Relaxed structures: Cmcm ScGe2(010) on P63mc MgTe(11-20)

4 cells of ScGe2(010) on 1 of MgTe(11-20), with [001] along [0001]; the film is strained by +2.0% and −1.6% in the plane and −0.2% along its normal. The learned potential PET-MAD placed the film on the substrate, for up to three pairs of terminations. DFT then relaxed up to 6 Å on each side of the interface, with the rest of the substrate held and the rest of the film rigid, and the same atoms of each slab alone.

The interface (32 Ge, 16 Mg, 16 Sc and 16 Te atoms), relaxed in r2SCAN+rVV10:
80
Lattice="7.4361 0 0 0 7.8884 0 0 0 44.8" pbc="T T F"
Te 4.574 1.471 6.727
Te 0.86 6.427 6.73
Mg 7.114 0.871 7.448
Mg 3.399 7.025 7.45
Mg 3.771 2.609 9.112
Mg 0.056 5.284 9.11
Te 0.951 2.617 9.184
Te 4.671 5.275 9.181
Mg 0.02 1.315 11.46
Te 4.665 1.315 11.46
Te 0.947 6.574 11.46
Mg 3.738 6.574 11.46
Te 0.947 2.63 13.737
Mg 3.738 2.63 13.737
Mg 0.02 5.259 13.737
Te 4.665 5.259 13.737
Mg 0.02 1.315 16.014
Te 4.665 1.315 16.014
Te 0.947 6.574 16.014
Mg 3.738 6.574 16.014
Mg 3.721 2.614 18.295
Te 0.932 2.671 18.256
Te 4.659 5.243 18.29
Mg 0.021 5.304 18.335
Mg 7.387 1.339 20.479
Te 4.608 1.268 20.579
Mg 3.705 6.516 20.566
Te 0.927 6.646 20.625
Te 0.802 2.825 22.638
Mg 3.54 2.503 22.833
Te 4.63 5.23 22.876
Mg 7.381 5.458 22.989
Sc 5.058 7.063 25.308
Ge 3.279 1.273 25.422
Sc 1.323 3.211 25.443
Sc 5.099 3.318 25.466
Sc 1.378 7.186 25.534
Ge 6.889 1.207 25.861
Ge 6.978 5.244 25.854
Ge 3.146 5.181 26.047
Ge 4.926 1.217 27.434
Ge 1.379 1.226 27.596
Ge 5.068 5.169 27.726
Ge 1.27 5.172 27.758
Sc 6.888 3.144 28.281
Sc 3.174 3.17 28.298
Sc 3.199 7.143 28.319
Sc 6.863 7.173 28.272
Ge 3.167 1.23 30.465
Ge 6.885 1.23 30.465
Ge 1.308 3.202 30.507
Ge 5.026 3.202 30.507
Ge 3.167 5.174 30.465
Ge 6.885 5.174 30.465
Ge 1.308 7.146 30.507
Ge 5.026 7.146 30.507
Sc 1.308 1.23 32.693
Sc 5.026 1.23 32.693
Sc 1.308 5.174 32.693
Sc 5.026 5.174 32.693
Ge 3.167 3.202 33.363
Ge 6.885 3.202 33.363
Ge 3.167 7.146 33.363
Ge 6.885 7.146 33.363
Ge 1.309 3.202 35.101
Ge 5.027 3.202 35.101
Ge 1.309 7.146 35.101
Ge 5.027 7.146 35.101
Sc 3.166 1.229 35.655
Sc 6.884 1.229 35.655
Sc 3.166 5.173 35.655
Sc 6.884 5.173 35.655
Ge 1.307 1.23 37.941
Ge 5.026 1.23 37.941
Ge 3.173 3.212 37.925
Ge 6.891 3.212 37.925
Ge 1.307 5.174 37.941
Ge 5.026 5.174 37.941
Ge 3.173 7.157 37.925
Ge 6.891 7.157 37.925

The strained slab of Cmcm ScGe2(010) alone (32 Ge and 16 Sc atoms), relaxed in r2SCAN+rVV10:
48
Lattice="7.4361 0 0 0 7.8884 0 0 0 25.6" pbc="T T F"
Sc 1.248 3.201 6.638
Sc 4.965 3.201 6.638
Sc 1.248 7.145 6.638
Sc 4.965 7.145 6.638
Ge 3.107 1.229 6.861
Ge 6.825 1.229 6.861
Ge 3.107 5.173 6.861
Ge 6.825 5.173 6.861
Ge 1.247 1.229 8.727
Ge 4.965 1.229 8.727
Ge 1.247 5.173 8.727
Ge 4.965 5.173 8.727
Sc 3.107 3.201 9.341
Sc 6.825 3.201 9.341
Sc 3.107 7.145 9.341
Sc 6.825 7.145 9.341
Ge 3.107 1.228 11.526
Ge 6.825 1.228 11.526
Ge 3.107 5.172 11.526
Ge 6.825 5.172 11.526
Ge 1.248 3.2 11.568
Ge 4.966 3.2 11.568
Ge 1.248 7.144 11.568
Ge 4.966 7.144 11.568
Sc 1.248 1.228 13.755
Sc 4.966 1.228 13.755
Sc 1.248 5.172 13.755
Sc 4.966 5.172 13.755
Ge 3.107 3.2 14.424
Ge 6.825 3.2 14.424
Ge 3.107 7.144 14.424
Ge 6.825 7.144 14.424
Ge 1.249 3.2 16.162
Ge 4.967 3.2 16.162
Ge 1.249 7.145 16.162
Ge 4.967 7.145 16.162
Sc 3.106 1.227 16.716
Sc 6.824 1.227 16.716
Sc 3.106 5.171 16.716
Sc 6.824 5.171 16.716
Ge 1.247 1.228 19.002
Ge 4.965 1.228 19.002
Ge 3.113 3.211 18.987
Ge 6.831 3.211 18.987
Ge 1.247 5.172 19.002
Ge 4.965 5.172 19.002
Ge 3.113 7.155 18.987
Ge 6.831 7.155 18.987

The interface (32 Ge, 16 Mg, 16 Sc and 16 Te atoms), relaxed in r2SCAN+rVV10:
80
Lattice="7.4361 0 0 0 7.8884 0 0 0 44.8" pbc="T T F"
Te 4.574 1.471 6.868
Te 0.86 6.427 6.871
Mg 7.114 0.871 7.589
Mg 3.399 7.025 7.591
Te 0.951 2.617 9.325
Mg 3.771 2.609 9.254
Mg 0.056 5.284 9.251
Te 4.671 5.275 9.322
Mg 0.02 1.315 11.601
Te 4.665 1.315 11.601
Te 0.947 6.574 11.601
Mg 3.738 6.574 11.601
Te 0.947 2.63 13.878
Mg 3.738 2.63 13.878
Mg 0.02 5.259 13.878
Te 4.665 5.259 13.878
Mg 0.02 1.315 16.155
Te 4.665 1.315 16.155
Te 0.947 6.574 16.155
Mg 3.738 6.574 16.155
Te 0.931 2.594 18.441
Mg 3.715 2.682 18.385
Mg 7.432 5.21 18.386
Te 4.649 5.299 18.444
Mg 7.384 1.15 20.625
Mg 3.665 6.748 20.625
Te 4.645 1.423 20.664
Te 0.927 6.474 20.661
Te 1.017 2.514 22.803
Te 4.733 5.389 22.807
Mg 3.834 2.719 23.006
Mg 0.114 5.182 23.004
Ge 0.768 1.905 25.414
Ge 4.553 1.969 25.411
Ge 0.836 5.939 25.406
Ge 4.486 6.003 25.418
Ge 2.67 0.021 25.739
Ge 6.388 7.887 25.739
Ge 2.67 3.954 25.869
Ge 6.393 3.951 25.869
Sc 2.663 1.964 27.82
Sc 6.279 1.965 27.831
Sc 2.562 5.94 27.829
Sc 6.381 5.94 27.818
Ge 0.754 0.041 28.546
Ge 0.753 3.92 28.536
Ge 4.471 3.985 28.538
Ge 4.472 7.863 28.546
Ge 2.615 0.008 30.244
Ge 6.333 0.008 30.244
Ge 2.615 3.952 30.244
Ge 6.333 3.952 30.244
Sc 0.756 1.98 30.914
Sc 4.474 1.98 30.914
Sc 0.756 5.924 30.914
Sc 4.474 5.924 30.914
Ge 0.756 0.008 33.1
Ge 4.474 0.008 33.1
Ge 2.615 1.98 33.143
Ge 6.333 1.98 33.143
Ge 0.756 3.952 33.1
Ge 4.474 3.952 33.1
Ge 2.615 5.924 33.143
Ge 6.333 5.924 33.143
Sc 2.613 0.002 35.285
Sc 6.331 0.002 35.285
Sc 2.613 3.946 35.285
Sc 6.331 3.946 35.285
Ge 0.755 1.976 36.057
Ge 4.473 1.976 36.057
Ge 0.755 5.92 36.057
Ge 4.473 5.92 36.057
Ge 2.611 1.978 37.897
Ge 6.329 1.978 37.897
Ge 2.611 5.923 37.897
Ge 6.329 5.923 37.897
Sc 0.751 0.007 38.071
Sc 4.469 0.007 38.071
Sc 0.751 3.951 38.071
Sc 4.469 3.951 38.071

The strained slab of Cmcm ScGe2(010) alone (32 Ge and 16 Sc atoms), relaxed in r2SCAN+rVV10:
48
Lattice="7.4361 0 0 0 7.8884 0 0 0 25.6" pbc="T T F"
Ge 2.605 0.016 6.482
Ge 6.322 0.01 6.484
Ge 0.747 1.983 6.457
Ge 4.459 1.983 6.461
Ge 2.604 3.955 6.48
Ge 6.323 3.961 6.479
Ge 0.741 5.926 6.455
Ge 4.464 5.927 6.459
Sc 2.604 1.983 8.804
Sc 6.322 1.983 8.795
Sc 2.603 5.927 8.795
Sc 6.322 5.927 8.804
Ge 0.745 0.01 9.46
Ge 4.463 0.01 9.459
Ge 0.745 3.955 9.46
Ge 4.463 3.955 9.459
Ge 2.604 0.01 11.173
Ge 6.322 0.01 11.173
Ge 2.604 3.954 11.173
Ge 6.322 3.954 11.173
Sc 0.745 1.982 11.844
Sc 4.463 1.982 11.844
Sc 0.745 5.926 11.844
Sc 4.463 5.926 11.844
Ge 0.745 0.01 14.03
Ge 4.463 0.01 14.03
Ge 0.745 3.954 14.03
Ge 4.463 3.954 14.03
Ge 2.604 1.982 14.072
Ge 6.322 1.982 14.072
Ge 2.604 5.926 14.072
Ge 6.322 5.926 14.072
Sc 2.602 0.004 16.215
Sc 6.32 0.004 16.215
Sc 2.602 3.948 16.215
Sc 6.32 3.948 16.215
Ge 0.744 1.978 16.986
Ge 4.462 1.978 16.986
Ge 0.744 5.923 16.986
Ge 4.462 5.923 16.986
Ge 2.6 1.981 18.827
Ge 6.318 1.981 18.827
Ge 2.6 5.925 18.827
Ge 6.318 5.925 18.827
Sc 0.74 0.009 19.001
Sc 4.458 0.009 19.001
Sc 0.74 3.953 19.001
Sc 4.458 3.953 19.001
